Relaxed structures: Pnma HfSi(001) on P-3m1 BaMg2P2(0001)

2 cells of HfSi(001) on 3 of BaMg2P2(0001), with [1-10] along [1-100]; the film is strained by +0.2% and −4.8% in the plane and +1.0% along its normal. The learned potential PET-MAD placed the film on the substrate, for up to three pairs of terminations. DFT then relaxed up to 6 Å on each side of the interface, with the rest of the substrate held and the rest of the film rigid, and the same atoms of each slab alone.

The interface (9 Ba, 20 Hf, 18 Mg, 18 P and 20 Si atoms), relaxed in r2SCAN+rVV10:
85
Lattice="0 7.5345 0 -6.525 -3.7672 0 0 0 48" pbc="T T F"
Mg -4.356 -2.51 6.702
Mg -2.181 1.257 6.702
Mg -0.006 5.025 6.702
P -2.179 -1.256 7.254
P -4.354 2.511 7.254
P -0.004 2.511 7.254
Ba -6.524 -3.764 9.435
Ba -4.349 0.003 9.435
Ba -2.174 3.77 9.435
P -4.35 -2.511 11.52
P -2.175 1.256 11.52
P 0 5.023 11.52
Mg -2.175 -1.256 12.279
Mg -4.35 2.511 12.279
Mg 0 2.511 12.279
Mg -4.35 -2.511 14.136
Mg -2.175 1.256 14.136
Mg 0 5.023 14.136
P -2.175 -1.256 14.895
P -4.35 2.511 14.895
P 0 2.511 14.895
Ba -4.35 0 16.997
Ba 0 0 16.997
Ba -2.175 3.767 16.997
P -4.35 -2.511 19.099
P -2.175 1.256 19.099
P 0 5.023 19.099
Mg -2.175 -1.256 19.858
Mg -4.35 2.511 19.858
Mg 0 2.511 19.858
Mg -4.35 -2.511 21.715
Mg -2.175 1.256 21.715
Mg 0 5.023 21.715
P -2.175 -1.256 22.474
P -4.35 2.511 22.474
P 0 2.511 22.474
Ba -4.408 0.025 24.538
Ba -6.472 3.731 24.61
Ba -2.18 3.775 24.558
P -2.155 1.265 26.358
P -4.311 4.866 26.776
Mg -2.36 -1.149 27.129
P -0.039 5.154 27.112
Mg -0.085 2.53 27.43
Mg -4.145 2.118 27.766
Hf -3.922 4.837 29.428
Hf -0.555 6.541 29.483
Si -3.105 -0.237 29.568
Si -6.422 -2.248 29.751
Si -4.739 2.536 30.645
Si -1.528 4.4 30.686
Hf -5.453 -0.062 30.822
Hf -2.178 1.819 30.878
Hf -5.954 -2.937 32.242
Hf -2.7 -1.03 32.197
Si -3.41 3.971 32.174
Si -0.146 5.826 32.174
Si -5.049 -0.739 33.415
Si -1.781 1.134 33.429
Hf -4.338 1.812 33.435
Hf -1.088 3.692 33.458
Hf -3.83 4.683 34.805
Hf -0.568 6.567 34.805
Si -6.39 -2.188 34.865
Si -3.128 -0.304 34.865
Hf -5.462 -0.026 36.113
Hf -2.199 1.858 36.113
Si -4.759 2.522 36.052
Si -1.497 4.406 36.052
Hf -5.968 -2.918 37.436
Hf -2.705 -1.035 37.436
Si -3.41 3.953 37.474
Si -0.148 5.836 37.474
Si -5.033 -0.77 38.697
Si -1.771 1.113 38.697
Hf -4.334 1.784 38.717
Hf -1.072 3.668 38.717
Hf -3.816 4.654 40.061
Hf -0.553 6.537 40.061
Si -6.372 -2.217 40.244
Si -3.11 -0.334 40.244
Hf -5.539 0.104 41.243
Hf -2.276 1.987 41.243
Si -4.793 2.577 41.361
Si -1.53 4.461 41.361

The strained slab of Pnma HfSi(001) alone (20 Hf and 20 Si atoms), relaxed in r2SCAN+rVV10:
40
Lattice="0 7.5345 0 -6.525 -3.7672 0 0 0 25.6" pbc="T T F"
Si -6.44 -2.113 6.849
Si -3.177 -0.229 6.849
Hf -3.928 4.84 6.993
Hf -0.665 6.724 6.993
Si -4.766 2.524 7.984
Si -1.503 4.408 7.984
Hf -5.452 -0.055 8.198
Hf -2.19 1.829 8.198
Hf -5.974 -2.908 9.531
Hf -2.712 -1.024 9.531
Si -3.416 3.96 9.541
Si -0.153 5.843 9.541
Si -5.053 -0.737 10.769
Si -1.791 1.146 10.769
Hf -4.351 1.815 10.789
Hf -1.088 3.699 10.789
Hf -3.838 4.69 12.147
Hf -0.575 6.574 12.147
Si -6.397 -2.18 12.207
Si -3.135 -0.297 12.207
Si -4.766 2.53 13.394
Si -1.504 4.413 13.394
Hf -5.469 -0.019 13.455
Hf -2.206 1.865 13.455
Hf -5.975 -2.911 14.778
Hf -2.712 -1.027 14.778
Si -3.417 3.96 14.816
Si -0.155 5.844 14.816
Si -5.04 -0.763 16.039
Si -1.778 1.12 16.039
Hf -4.341 1.792 16.058
Hf -1.079 3.675 16.058
Hf -3.823 4.661 17.403
Hf -0.56 6.544 17.403
Si -6.38 -2.21 17.586
Si -3.117 -0.326 17.586
Hf -5.546 0.111 18.584
Hf -2.283 1.994 18.584
Si -4.8 2.584 18.703
Si -1.538 4.468 18.703
